Relaxed structures from a DFT study of an adlayer of BH on W(110)

They can include metastable forms and reference structures, such as a clean host or a free molecule. Learned potentials proposed many of the starting structures, and made any amorphous part.

A slab (BHW64), relaxed in rev-vdW-DF2 with the first 32 atoms held:
66
Lattice="10.9878 0 0 -3.6626 10.3594 0 0 0 22.5" pbc="T T F"
W 0 0 6
W 2.747 0 6
W 5.494 0 6
W 8.241 0 6
W -0.916 2.59 6
W 1.831 2.59 6
W 4.578 2.59 6
W 7.325 2.59 6
W -1.831 5.18 6
W 0.916 5.18 6
W 3.663 5.18 6
W 6.41 5.18 6
W -2.747 7.769 6
W 0 7.769 6
W 2.747 7.769 6
W 5.494 7.769 6
W 0.916 1.295 8.243
W 3.663 1.295 8.243
W 6.41 1.295 8.243
W 9.156 1.295 8.243
W 0 3.885 8.243
W 2.747 3.885 8.243
W 5.494 3.885 8.243
W 8.241 3.885 8.243
W -0.916 6.475 8.243
W 1.831 6.475 8.243
W 4.578 6.475 8.243
W 7.325 6.475 8.243
W -1.831 9.064 8.243
W 0.916 9.064 8.243
W 3.663 9.064 8.243
W 6.41 9.064 8.243
W 2.747 0.001 10.488
W 5.489 0.008 10.49
W 8.244 0.005 10.494
W 1.824 2.592 10.492
W 4.565 2.6 10.495
W 7.315 2.591 10.491
W 10.06 2.573 10.472
W -1.827 5.174 10.492
W 0.915 5.179 10.481
W 3.657 5.188 10.502
W 6.41 5.18 10.488
W -2.733 7.761 10.495
W 0.01 7.767 10.502
W 2.763 7.792 10.455
W 5.503 7.767 10.49
W -3.658 10.35 10.491
W 0.921 1.264 12.647
W 9.143 1.276 12.648
W 8.21 3.88 12.647
W 3.661 9.062 12.644
W 3.649 1.322 12.659
W 6.399 1.297 12.658
W -0.037 3.832 12.668
W 2.73 3.92 12.703
W 5.477 3.89 12.66
W -0.877 6.471 12.703
W 1.868 6.527 12.699
W 4.599 6.476 12.656
W 7.355 6.471 12.659
W -1.821 9.05 12.66
W 0.91 9.085 12.656
W 6.415 9.056 12.658
B 0.918 5.183 14.021
H 0.312 4.327 14.707

A slab (BHW64), relaxed in rev-vdW-DF2 with the first 32 atoms held:
66
Lattice="10.9878 0 0 -3.6626 10.3594 0 0 0 22.5" pbc="T T F"
W 0 0 6
W 2.747 0 6
W 5.494 0 6
W 8.241 0 6
W -0.916 2.59 6
W 1.831 2.59 6
W 4.578 2.59 6
W 7.325 2.59 6
W -1.831 5.18 6
W 0.916 5.18 6
W 3.663 5.18 6
W 6.41 5.18 6
W -2.747 7.769 6
W 0 7.769 6
W 2.747 7.769 6
W 5.494 7.769 6
W 0.916 1.295 8.243
W 3.663 1.295 8.243
W 6.41 1.295 8.243
W 9.156 1.295 8.243
W 0 3.885 8.243
W 2.747 3.885 8.243
W 5.494 3.885 8.243
W 8.241 3.885 8.243
W -0.916 6.475 8.243
W 1.831 6.475 8.243
W 4.578 6.475 8.243
W 7.325 6.475 8.243
W -1.831 9.064 8.243
W 0.916 9.064 8.243
W 3.663 9.064 8.243
W 6.41 9.064 8.243
W 2.753 0 10.496
W 5.505 0.015 10.464
W 8.249 -0.001 10.49
W -0.912 2.582 10.49
W 1.831 2.59 10.491
W 4.574 2.597 10.49
W 7.325 2.59 10.491
W 0.91 5.18 10.495
W 3.65 5.189 10.494
W 6.401 5.181 10.49
W 9.146 5.165 10.465
W -2.745 7.764 10.495
W 0 7.769 10.487
W 2.745 7.775 10.496
W 5.494 7.769 10.491
W -3.65 10.35 10.494
W 6.409 1.294 12.642
W 8.241 3.885 12.643
W 0.927 1.272 12.654
W 3.654 1.317 12.655
W 9.162 1.291 12.657
W 0.009 3.862 12.655
W 2.735 3.908 12.655
W 5.488 3.889 12.657
W -0.958 6.414 12.668
W 1.783 6.509 12.712
W 4.553 6.478 12.654
W 7.302 6.475 12.655
W -1.783 9.031 12.712
W 0.958 9.124 12.669
W 3.686 9.064 12.655
W 6.435 9.061 12.655
B 0.001 7.771 14.084
H -0.009 7.757 15.294

A slab (BHW64), relaxed in rev-vdW-DF2 with the first 32 atoms held:
66
Lattice="10.9878 0 0 -3.6626 10.3594 0 0 0 22.5" pbc="T T F"
W 0 0 6
W 2.747 0 6
W 5.494 0 6
W 8.241 0 6
W -0.916 2.59 6
W 1.831 2.59 6
W 4.578 2.59 6
W 7.325 2.59 6
W -1.831 5.18 6
W 0.916 5.18 6
W 3.663 5.18 6
W 6.41 5.18 6
W -2.747 7.769 6
W 0 7.769 6
W 2.747 7.769 6
W 5.494 7.769 6
W 0.916 1.295 8.243
W 3.663 1.295 8.243
W 6.41 1.295 8.243
W 9.156 1.295 8.243
W 0 3.885 8.243
W 2.747 3.885 8.243
W 5.494 3.885 8.243
W 8.241 3.885 8.243
W -0.916 6.475 8.243
W 1.831 6.475 8.243
W 4.578 6.475 8.243
W 7.325 6.475 8.243
W -1.831 9.064 8.243
W 0.916 9.064 8.243
W 3.663 9.064 8.243
W 6.41 9.064 8.243
W 0 0 10.487
W 2.745 0.005 10.496
W 5.494 0 10.491
W -0.91 2.59 10.495
W 1.842 2.605 10.465
W 4.586 2.589 10.49
W 7.338 2.581 10.494
W -1.831 5.18 10.491
W 0.912 5.187 10.489
W 3.662 5.18 10.491
W 6.413 5.172 10.49
W -0.013 7.778 10.494
W 2.738 7.77 10.489
W 5.483 7.754 10.465
W 8.235 7.77 10.496
W 4.58 10.354 10.495
W 2.746 3.884 12.643
W 4.578 6.475 12.643
W 3.686 1.294 12.655
W 6.435 1.291 12.654
W 9.205 1.261 12.712
W 0.958 1.355 12.668
W -0.009 3.907 12.655
W 5.499 3.881 12.657
W 8.252 3.862 12.654
W -0.928 6.497 12.655
W 1.825 6.479 12.657
W 7.334 6.452 12.655
W 6.367 9.004 12.668
W -1.88 9.099 12.713
W 0.89 9.068 12.655
W 3.639 9.065 12.655
B 0.001 -0.001 14.085
H -3.662 10.358 15.294

A slab (B3H3W64), relaxed in rev-vdW-DF2 with the first 32 atoms held:
70
Lattice="10.9878 0 0 -3.6626 10.3594 0 0 0 22.5" pbc="T T F"
W 0 0 6
W 2.747 0 6
W 5.494 0 6
W 8.241 0 6
W -0.916 2.59 6
W 1.831 2.59 6
W 4.578 2.59 6
W 7.325 2.59 6
W -1.831 5.18 6
W 0.916 5.18 6
W 3.663 5.18 6
W 6.41 5.18 6
W -2.747 7.769 6
W 0 7.769 6
W 2.747 7.769 6
W 5.494 7.769 6
W 0.916 1.295 8.243
W 3.663 1.295 8.243
W 6.41 1.295 8.243
W 9.156 1.295 8.243
W 0 3.885 8.243
W 2.747 3.885 8.243
W 5.494 3.885 8.243
W 8.241 3.885 8.243
W -0.916 6.475 8.243
W 1.831 6.475 8.243
W 4.578 6.475 8.243
W 7.325 6.475 8.243
W -1.831 9.064 8.243
W 0.916 9.064 8.243
W 3.663 9.064 8.243
W 6.41 9.064 8.243
W 0.003 0.004 10.517
W 2.757 0.024 10.468
W 5.496 0.003 10.482
W -0.903 2.596 10.496
W 1.838 2.596 10.481
W 4.583 2.595 10.494
W 7.33 2.586 10.489
W 0.907 5.182 10.498
W 3.652 5.18 10.497
W 6.403 5.168 10.474
W 9.146 5.185 10.492
W 5.491 7.749 10.47
W -0.001 7.767 10.49
W 2.747 7.774 10.489
W 8.226 7.772 10.486
W 4.59 10.348 10.496
W 5.482 3.886 12.648
W 4.568 6.484 12.632
W 0.944 1.258 12.733
W 3.677 1.293 12.662
W 6.375 1.299 12.663
W 9.075 1.37 12.719
W -0.022 3.909 12.65
W 2.724 3.86 12.653
W 8.225 3.902 12.656
W -0.905 6.494 12.689
W 1.82 6.476 12.661
W 7.316 6.46 12.693
W -1.726 9.082 12.65
W 0.941 9.067 12.653
W 3.671 9.07 12.651
W 6.385 9.059 12.743
B 7.994 8.005 14.079
B 10.325 0.436 14.162
B -3.112 9.715 14.5
H 9.394 1.13 14.682
H 7.699 6.95 14.705
H -2.829 9.721 15.682

A slab (B3H3W64), relaxed in rev-vdW-DF2 with the first 32 atoms held:
70
Lattice="10.9878 0 0 -3.6626 10.3594 0 0 0 22.5" pbc="T T F"
W 0 0 6
W 2.747 0 6
W 5.494 0 6
W 8.241 0 6
W -0.916 2.59 6
W 1.831 2.59 6
W 4.578 2.59 6
W 7.325 2.59 6
W -1.831 5.18 6
W 0.916 5.18 6
W 3.663 5.18 6
W 6.41 5.18 6
W -2.747 7.769 6
W 0 7.769 6
W 2.747 7.769 6
W 5.494 7.769 6
W 0.916 1.295 8.243
W 3.663 1.295 8.243
W 6.41 1.295 8.243
W 9.156 1.295 8.243
W 0 3.885 8.243
W 2.747 3.885 8.243
W 5.494 3.885 8.243
W 8.241 3.885 8.243
W -0.916 6.475 8.243
W 1.831 6.475 8.243
W 4.578 6.475 8.243
W 7.325 6.475 8.243
W -1.831 9.064 8.243
W 0.916 9.064 8.243
W 3.663 9.064 8.243
W 6.41 9.064 8.243
W 0.012 0.012 10.479
W 2.75 0 10.476
W 5.489 0.009 10.487
W 8.253 0.006 10.488
W -0.906 2.584 10.498
W 1.845 2.594 10.498
W 4.594 2.605 10.477
W 7.344 2.588 10.506
W 0.909 5.175 10.497
W 3.661 5.183 10.493
W 6.397 5.175 10.51
W 9.156 5.173 10.497
W 8.227 7.746 10.454
W -0.01 7.773 10.495
W 2.727 7.758 10.474
W 5.473 7.763 10.488
W 2.75 3.926 12.648
W 1.812 6.491 12.638
W 6.475 9.033 12.635
W 3.539 9.098 12.647
W 0.942 1.263 12.681
W 3.696 1.348 12.668
W 6.401 1.319 12.662
W 0.003 3.848 12.659
W 5.511 3.907 12.661
W 8.246 3.881 12.67
W -0.906 6.456 12.659
W 7.369 6.46 12.656
W -1.845 9.012 12.693
W 0.859 9.067 12.705
W 9.15 1.235 12.753
W 4.596 6.535 12.756
B 2.742 0.006 14.028
B 5.019 8.238 14.161
B 5.013 9.911 14.164
H 3.339 0.878 14.702
H 4.836 7.128 14.742
H 8.884 0.645 14.761

A slab (B3H3W64), relaxed in rev-vdW-DF2 with the first 32 atoms held:
70
Lattice="10.9878 0 0 -3.6626 10.3594 0 0 0 22.5" pbc="T T F"
W 0 0 6
W 2.747 0 6
W 5.494 0 6
W 8.241 0 6
W -0.916 2.59 6
W 1.831 2.59 6
W 4.578 2.59 6
W 7.325 2.59 6
W -1.831 5.18 6
W 0.916 5.18 6
W 3.663 5.18 6
W 6.41 5.18 6
W -2.747 7.769 6
W 0 7.769 6
W 2.747 7.769 6
W 5.494 7.769 6
W 0.916 1.295 8.243
W 3.663 1.295 8.243
W 6.41 1.295 8.243
W 9.156 1.295 8.243
W 0 3.885 8.243
W 2.747 3.885 8.243
W 5.494 3.885 8.243
W 8.241 3.885 8.243
W -0.916 6.475 8.243
W 1.831 6.475 8.243
W 4.578 6.475 8.243
W 7.325 6.475 8.243
W -1.831 9.064 8.243
W 0.916 9.064 8.243
W 3.663 9.064 8.243
W 6.41 9.064 8.243
W 2.738 0.006 10.496
W 5.487 0.004 10.492
W 1.845 2.605 10.465
W 4.584 2.601 10.492
W 7.329 2.584 10.487
W 10.07 2.591 10.493
W -1.824 5.178 10.487
W 0.921 5.182 10.498
W 3.67 5.192 10.488
W 6.419 5.173 10.5
W -0.006 7.775 10.492
W 2.741 7.774 10.493
W 5.484 7.758 10.488
W 8.232 7.76 10.492
W 7.316 10.341 10.464
W 4.578 10.353 10.498
W 5.505 3.874 12.647
W 4.579 6.474 12.648
W 7.339 6.467 12.647
W 3.681 1.249 12.695
W 6.401 1.286 12.659
W 9.125 1.309 12.677
W 0.832 1.354 12.659
W -0.024 3.91 12.677
W 2.754 3.868 12.711
W 8.265 3.868 12.659
W -0.91 6.485 12.659
W 1.823 6.482 12.66
W 0.939 9.048 12.676
W -1.781 9.061 12.694
W 3.653 9.069 12.66
W 6.428 9.063 12.712
B 2.16 2.315 14.128
B -3.29 10.139 14.128
B 1.859 0.63 14.518
H 2.434 3.379 14.74
H 6.787 9.526 14.742
H 2.28 0.333 15.605

A slab (B3H3W64), relaxed in rev-vdW-DF2 with the first 32 atoms held:
70
Lattice="10.9878 0 0 -3.6626 10.3594 0 0 0 22.5" pbc="T T F"
W 0 0 6
W 2.747 0 6
W 5.494 0 6
W 8.241 0 6
W -0.916 2.59 6
W 1.831 2.59 6
W 4.578 2.59 6
W 7.325 2.59 6
W -1.831 5.18 6
W 0.916 5.18 6
W 3.663 5.18 6
W 6.41 5.18 6
W -2.747 7.769 6
W 0 7.769 6
W 2.747 7.769 6
W 5.494 7.769 6
W 0.916 1.295 8.243
W 3.663 1.295 8.243
W 6.41 1.295 8.243
W 9.156 1.295 8.243
W 0 3.885 8.243
W 2.747 3.885 8.243
W 5.494 3.885 8.243
W 8.241 3.885 8.243
W -0.916 6.475 8.243
W 1.831 6.475 8.243
W 4.578 6.475 8.243
W 7.325 6.475 8.243
W -1.831 9.064 8.243
W 0.916 9.064 8.243
W 3.663 9.064 8.243
W 6.41 9.064 8.243
W 0.012 0.015 10.47
W 2.747 0 10.475
W 5.488 0.011 10.497
W 8.255 0.006 10.488
W -0.906 2.586 10.497
W 1.847 2.593 10.51
W 4.598 2.61 10.463
W 7.343 2.586 10.504
W 0.91 5.177 10.497
W 3.66 5.181 10.493
W 6.405 5.185 10.509
W 9.156 5.171 10.498
W -0.007 7.773 10.484
W 2.729 7.759 10.475
W 5.472 7.762 10.488
W 8.232 7.751 10.468
W -0.907 6.448 12.65
W 1.807 6.504 12.638
W 6.468 9.034 12.623
W 3.554 9.095 12.649
W 0.96 1.297 12.683
W 3.696 1.345 12.702
W 6.391 1.312 12.673
W -0.003 3.862 12.66
W 2.75 3.917 12.658
W 5.495 3.884 12.654
W 8.242 3.876 12.669
W 7.353 6.444 12.663
W -1.845 9.011 12.664
W 0.88 9.098 12.697
W 9.163 1.236 12.753
W 4.593 6.53 12.752
B 2.707 0.042 14.03
B 5.038 8.231 14.16
B 5.025 9.907 14.165
H 4.836 7.125 14.741
H -1.527 9.506 14.698
H 8.898 0.642 14.76

A slab (B6H6W64), relaxed in rev-vdW-DF2 with the first 32 atoms held:
76
Lattice="10.9878 0 0 -3.6626 10.3594 0 0 0 22.5" pbc="T T F"
W 0 0 6
W 2.747 0 6
W 5.494 0 6
W 8.241 0 6
W -0.916 2.59 6
W 1.831 2.59 6
W 4.578 2.59 6
W 7.325 2.59 6
W -1.831 5.18 6
W 0.916 5.18 6
W 3.663 5.18 6
W 6.41 5.18 6
W -2.747 7.769 6
W 0 7.769 6
W 2.747 7.769 6
W 5.494 7.769 6
W 0.916 1.295 8.243
W 3.663 1.295 8.243
W 6.41 1.295 8.243
W 9.156 1.295 8.243
W 0 3.885 8.243
W 2.747 3.885 8.243
W 5.494 3.885 8.243
W 8.241 3.885 8.243
W -0.916 6.475 8.243
W 1.831 6.475 8.243
W 4.578 6.475 8.243
W 7.325 6.475 8.243
W -1.831 9.064 8.243
W 0.916 9.064 8.243
W 3.663 9.064 8.243
W 6.41 9.064 8.243
W 1.835 2.596 10.45
W 8.237 7.763 10.45
W 2.75 0.018 10.485
W 5.486 0.008 10.509
W 4.585 2.59 10.484
W 7.315 2.577 10.48
W 10.069 2.588 10.485
W -1.82 5.183 10.5
W 0.905 5.176 10.5
W 3.673 5.19 10.51
W 6.399 5.169 10.51
W 0.003 7.771 10.486
W 2.757 7.783 10.48
W 5.487 7.769 10.484
W 7.322 10.342 10.485
W 4.586 10.352 10.509
W 0.883 1.361 12.623
W 2.803 3.825 12.638
W 7.269 6.535 12.639
W -1.799 8.999 12.623
W 6.428 1.283 12.654
W 9.165 1.318 12.683
W 8.297 3.812 12.654
W 1.775 6.547 12.654
W 0.907 9.041 12.683
W 3.644 9.076 12.654
W 6.432 9.095 12.75
W 3.64 1.265 12.75
W 0.069 3.898 12.763
W 5.563 3.87 12.761
W -0.985 6.462 12.763
W 4.509 6.49 12.761
B 2.179 0.255 14.152
B 1.511 4.894 14.184
B 6.994 4.893 14.182
B 3.078 5.466 14.182
B 8.561 5.465 14.184
B -3.095 10.105 14.152
H 3.14 0.832 14.742
H 6.932 9.528 14.742
H 0.574 4.312 14.788
H 6.053 4.321 14.789
H -1.49 6.047 14.789
H 4.019 6.038 14.789

A slab (B6H6W64), relaxed in rev-vdW-DF2 with the first 32 atoms held:
76
Lattice="10.9878 0 0 -3.6626 10.3594 0 0 0 22.5" pbc="T T F"
W 0 0 6
W 2.747 0 6
W 5.494 0 6
W 8.241 0 6
W -0.916 2.59 6
W 1.831 2.59 6
W 4.578 2.59 6
W 7.325 2.59 6
W -1.831 5.18 6
W 0.916 5.18 6
W 3.663 5.18 6
W 6.41 5.18 6
W -2.747 7.769 6
W 0 7.769 6
W 2.747 7.769 6
W 5.494 7.769 6
W 0.916 1.295 8.243
W 3.663 1.295 8.243
W 6.41 1.295 8.243
W 9.156 1.295 8.243
W 0 3.885 8.243
W 2.747 3.885 8.243
W 5.494 3.885 8.243
W 8.241 3.885 8.243
W -0.916 6.475 8.243
W 1.831 6.475 8.243
W 4.578 6.475 8.243
W 7.325 6.475 8.243
W -1.831 9.064 8.243
W 0.916 9.064 8.243
W 3.663 9.064 8.243
W 6.41 9.064 8.243
W -0.907 2.595 10.483
W 1.822 2.586 10.45
W 4.591 2.599 10.487
W 7.331 2.615 10.471
W -1.824 5.174 10.507
W 0.918 5.163 10.492
W 3.672 5.191 10.514
W 6.399 5.196 10.517
W -0.004 7.766 10.487
W 2.758 7.791 10.483
W 5.488 7.759 10.478
W 8.228 7.755 10.504
W -0.921 10.349 10.468
W 4.586 10.35 10.498
W 1.82 10.354 10.471
W 7.323 10.352 10.506
W 3.607 1.288 12.643
W 6.46 1.288 12.632
W 1.794 6.554 12.637
W 0.913 1.303 12.678
W 9.116 1.366 12.7
W 2.755 3.805 12.657
W 0.034 3.925 12.744
W 8.233 3.908 12.652
W 7.334 6.445 12.67
W -0.909 6.482 12.687
W -1.766 9 12.691
W 6.394 9.03 12.696
W 0.945 9.126 12.743
W 3.683 9.075 12.659
W 5.489 3.81 12.782
W 4.538 6.449 12.756
B 5.101 0.429 14.187
B 10.336 0.429 14.214
B 5.051 2.105 14.207
B 1.46 4.937 14.166
B 3.053 5.478 14.171
B -3.011 9.9 14.204
H 9.397 1.134 14.687
H -2.048 9.226 14.674
H 5.237 3.19 14.811
H 0.488 4.38 14.754
H 4.03 5.969 14.792
H 1.206 9.686 14.76

A slab (B6H6W64), relaxed in rev-vdW-DF2 with the first 32 atoms held:
76
Lattice="10.9878 0 0 -3.6626 10.3594 0 0 0 22.5" pbc="T T F"
W 0 0 6
W 2.747 0 6
W 5.494 0 6
W 8.241 0 6
W -0.916 2.59 6
W 1.831 2.59 6
W 4.578 2.59 6
W 7.325 2.59 6
W -1.831 5.18 6
W 0.916 5.18 6
W 3.663 5.18 6
W 6.41 5.18 6
W -2.747 7.769 6
W 0 7.769 6
W 2.747 7.769 6
W 5.494 7.769 6
W 0.916 1.295 8.243
W 3.663 1.295 8.243
W 6.41 1.295 8.243
W 9.156 1.295 8.243
W 0 3.885 8.243
W 2.747 3.885 8.243
W 5.494 3.885 8.243
W 8.241 3.885 8.243
W -0.916 6.475 8.243
W 1.831 6.475 8.243
W 4.578 6.475 8.243
W 7.325 6.475 8.243
W -1.831 9.064 8.243
W 0.916 9.064 8.243
W 3.663 9.064 8.243
W 6.41 9.064 8.243
W 10.984 0.002 10.486
W -0.903 2.596 10.486
W 1.84 2.602 10.476
W 4.59 2.595 10.494
W 7.317 2.594 10.452
W -1.823 5.197 10.485
W 0.916 5.184 10.515
W 3.676 5.167 10.529
W 6.405 5.165 10.494
W -2.746 7.772 10.47
W 0.002 7.764 10.48
W 2.741 7.767 10.513
W 5.48 7.764 10.473
W 1.823 10.347 10.487
W 4.572 10.349 10.486
W -0.92 10.355 10.47
W 3.606 1.305 12.642
W 8.28 3.849 12.645
W 7.284 6.535 12.63
W 0.912 1.314 12.684
W 6.442 1.309 12.667
W 9.104 1.329 12.698
W 0.012 3.864 12.678
W 2.723 3.87 12.69
W 1.854 6.449 12.681
W 4.565 6.529 12.671
W -1.769 9.015 12.655
W 0.944 9.07 12.729
W 3.668 9.079 12.682
W 6.383 9.075 12.685
W 5.54 3.888 12.834
W -0.927 6.427 12.751
B 5.09 0.349 14.128
B 10.361 0.455 14.229
B 7.031 4.946 14.198
B 8.615 5.464 14.171
B -3.004 9.896 14.194
B 4.968 2.052 14.31
H -2.044 9.207 14.647
H 9.399 1.131 14.698
H -1.412 6.062 14.743
H 1.16 9.629 14.73
H 6.049 4.489 14.815
H 4.874 2.602 15.375

A slab (B6H6W64), relaxed in rev-vdW-DF2 with the first 32 atoms held:
76
Lattice="10.9878 0 0 -3.6626 10.3594 0 0 0 22.5" pbc="T T F"
W 0 0 6
W 2.747 0 6
W 5.494 0 6
W 8.241 0 6
W -0.916 2.59 6
W 1.831 2.59 6
W 4.578 2.59 6
W 7.325 2.59 6
W -1.831 5.18 6
W 0.916 5.18 6
W 3.663 5.18 6
W 6.41 5.18 6
W -2.747 7.769 6
W 0 7.769 6
W 2.747 7.769 6
W 5.494 7.769 6
W 0.916 1.295 8.243
W 3.663 1.295 8.243
W 6.41 1.295 8.243
W 9.156 1.295 8.243
W 0 3.885 8.243
W 2.747 3.885 8.243
W 5.494 3.885 8.243
W 8.241 3.885 8.243
W -0.916 6.475 8.243
W 1.831 6.475 8.243
W 4.578 6.475 8.243
W 7.325 6.475 8.243
W -1.831 9.064 8.243
W 0.916 9.064 8.243
W 3.663 9.064 8.243
W 6.41 9.064 8.243
W -0.003 0.006 10.479
W -0.915 2.588 10.492
W 1.832 2.592 10.49
W 4.576 2.604 10.517
W 7.314 2.59 10.455
W -1.826 5.19 10.481
W 0.91 5.17 10.487
W 3.662 5.164 10.512
W 6.408 5.162 10.499
W -2.735 7.781 10.47
W 0.005 7.77 10.467
W 2.753 7.778 10.509
W 5.495 7.779 10.47
W -0.921 10.35 10.48
W 1.831 10.348 10.51
W 4.574 10.358 10.49
W 7.307 6.538 12.649
W -1.856 9.085 12.615
W 6.403 9.067 12.636
W 0.906 1.324 12.658
W 3.577 1.329 12.657
W 6.476 1.276 12.673
W 9.164 1.263 12.657
W 8.277 3.814 12.653
W 0.009 3.865 12.657
W -0.948 6.474 12.718
W 1.762 6.492 12.656
W 4.652 6.464 12.672
W 0.874 9.105 12.737
W 5.586 3.839 12.832
W 2.74 3.952 12.78
W 3.681 8.992 12.774
B 5.036 0.379 14.144
B 8.703 5.423 14.132
B 3.198 5.639 14.204
B 3.209 7.307 14.208
B 5.029 2.055 14.295
B 7.107 4.903 14.287
H -1.34 6.047 14.706
H 1.08 9.663 14.737
H 2.993 4.56 14.813
H 3.4 8.386 14.816
H 6.385 4.728 15.237
H 4.982 2.749 15.279

A slab (B9H9W64), relaxed in rev-vdW-DF2 with the first 32 atoms held:
82
Lattice="10.9878 0 0 -3.6626 10.3594 0 0 0 22.5" pbc="T T F"
W 0 0 6
W 2.747 0 6
W 5.494 0 6
W 8.241 0 6
W -0.916 2.59 6
W 1.831 2.59 6
W 4.578 2.59 6
W 7.325 2.59 6
W -1.831 5.18 6
W 0.916 5.18 6
W 3.663 5.18 6
W 6.41 5.18 6
W -2.747 7.769 6
W 0 7.769 6
W 2.747 7.769 6
W 5.494 7.769 6
W 0.916 1.295 8.243
W 3.663 1.295 8.243
W 6.41 1.295 8.243
W 9.156 1.295 8.243
W 0 3.885 8.243
W 2.747 3.885 8.243
W 5.494 3.885 8.243
W 8.241 3.885 8.243
W -0.916 6.475 8.243
W 1.831 6.475 8.243
W 4.578 6.475 8.243
W 7.325 6.475 8.243
W -1.831 9.064 8.243
W 0.916 9.064 8.243
W 3.663 9.064 8.243
W 6.41 9.064 8.243
W 7.314 2.589 10.45
W 2.741 0.008 10.487
W 10.984 0.006 10.511
W -0.905 2.59 10.512
W 1.838 2.595 10.48
W 4.573 2.598 10.51
W -1.819 5.2 10.451
W 0.909 5.166 10.488
W 3.66 5.165 10.511
W 6.41 5.172 10.492
W 0.002 7.773 10.473
W 2.755 7.777 10.507
W 5.494 7.781 10.458
W 8.233 7.773 10.479
W 1.823 10.337 10.479
W 4.575 10.353 10.506
W 8.268 3.855 12.636
W 4.666 6.47 12.647
W 0.919 1.338 12.702
W 3.648 1.337 12.675
W 6.433 1.265 12.659
W -0.019 3.883 12.672
W -0.929 6.46 12.695
W 1.778 6.483 12.66
W 7.324 6.471 12.668
W -1.773 9.028 12.658
W 6.403 9.047 12.695
W 0.904 9.092 12.715
W 9.057 1.334 12.767
W 2.73 3.938 12.75
W 5.522 3.875 12.822
W 3.662 9.006 12.78
B 5.108 0.312 14.15
B 8.823 5.348 14.131
B 10.38 0.437 14.229
B 3.246 5.604 14.185
B 3.235 7.285 14.197
B -2.99 9.888 14.202
B 7.047 2.773 14.319
B 5.243 2.029 14.421
B 7.226 4.691 14.43
H -2.013 9.216 14.645
H 9.41 1.077 14.716
H 3.029 4.543 14.816
H -1.278 5.989 14.75
H 3.441 8.355 14.818
H 1.152 9.637 14.787
H 4.859 2.428 15.488
H 7.379 2.541 15.452
H 6.716 4.994 15.475

A slab (B9H9W64), relaxed in rev-vdW-DF2 with the first 32 atoms held:
82
Lattice="10.9878 0 0 -3.6626 10.3594 0 0 0 22.5" pbc="T T F"
W 0 0 6
W 2.747 0 6
W 5.494 0 6
W 8.241 0 6
W -0.916 2.59 6
W 1.831 2.59 6
W 4.578 2.59 6
W 7.325 2.59 6
W -1.831 5.18 6
W 0.916 5.18 6
W 3.663 5.18 6
W 6.41 5.18 6
W -2.747 7.769 6
W 0 7.769 6
W 2.747 7.769 6
W 5.494 7.769 6
W 0.916 1.295 8.243
W 3.663 1.295 8.243
W 6.41 1.295 8.243
W 9.156 1.295 8.243
W 0 3.885 8.243
W 2.747 3.885 8.243
W 5.494 3.885 8.243
W 8.241 3.885 8.243
W -0.916 6.475 8.243
W 1.831 6.475 8.243
W 4.578 6.475 8.243
W 7.325 6.475 8.243
W -1.831 9.064 8.243
W 0.916 9.064 8.243
W 3.663 9.064 8.243
W 6.41 9.064 8.243
W 2.766 0.013 10.478
W 8.254 0.007 10.492
W 10.983 -0.001 10.505
W -0.91 2.589 10.482
W 1.825 2.593 10.461
W 4.579 2.594 10.479
W 7.326 2.585 10.451
W -1.823 5.19 10.515
W 0.898 5.173 10.507
W 3.667 5.186 10.502
W 6.398 5.168 10.497
W -0.01 7.772 10.495
W 2.741 7.766 10.453
W 5.498 7.762 10.494
W 8.234 7.768 10.471
W 1.827 10.348 10.498
W 6.389 1.339 12.64
W 2.771 3.836 12.639
W 8.277 3.814 12.63
W 1.763 6.545 12.642
W 3.718 8.99 12.628
W 0.881 1.315 12.658
W 3.644 1.326 12.703
W 5.548 3.877 12.736
W 7.296 6.53 12.716
W -1.768 9.037 12.667
W 9.121 1.274 12.757
W 0.039 3.879 12.769
W -0.981 6.505 12.793
W 4.518 6.457 12.758
W 6.435 9.046 12.769
W 0.964 9.084 12.777
B 2.327 0.284 14.131
B 7.708 0.234 14.17
B 6.969 4.82 14.171
B 1.475 4.92 14.178
B 3.062 5.469 14.173
B 2.457 10.058 14.179
B 8.579 5.338 14.283
B 7.96 8.082 14.296
B -2.942 9.976 14.364
H 8.639 0.85 14.761
H 3.183 0.908 14.789
H 0.549 4.333 14.791
H 6.021 4.265 14.779
H 4.001 6.042 14.782
H 1.518 9.495 14.794
H -1.706 5.604 15.232
H 8.026 7.745 15.442
H -3.428 10.204 15.442
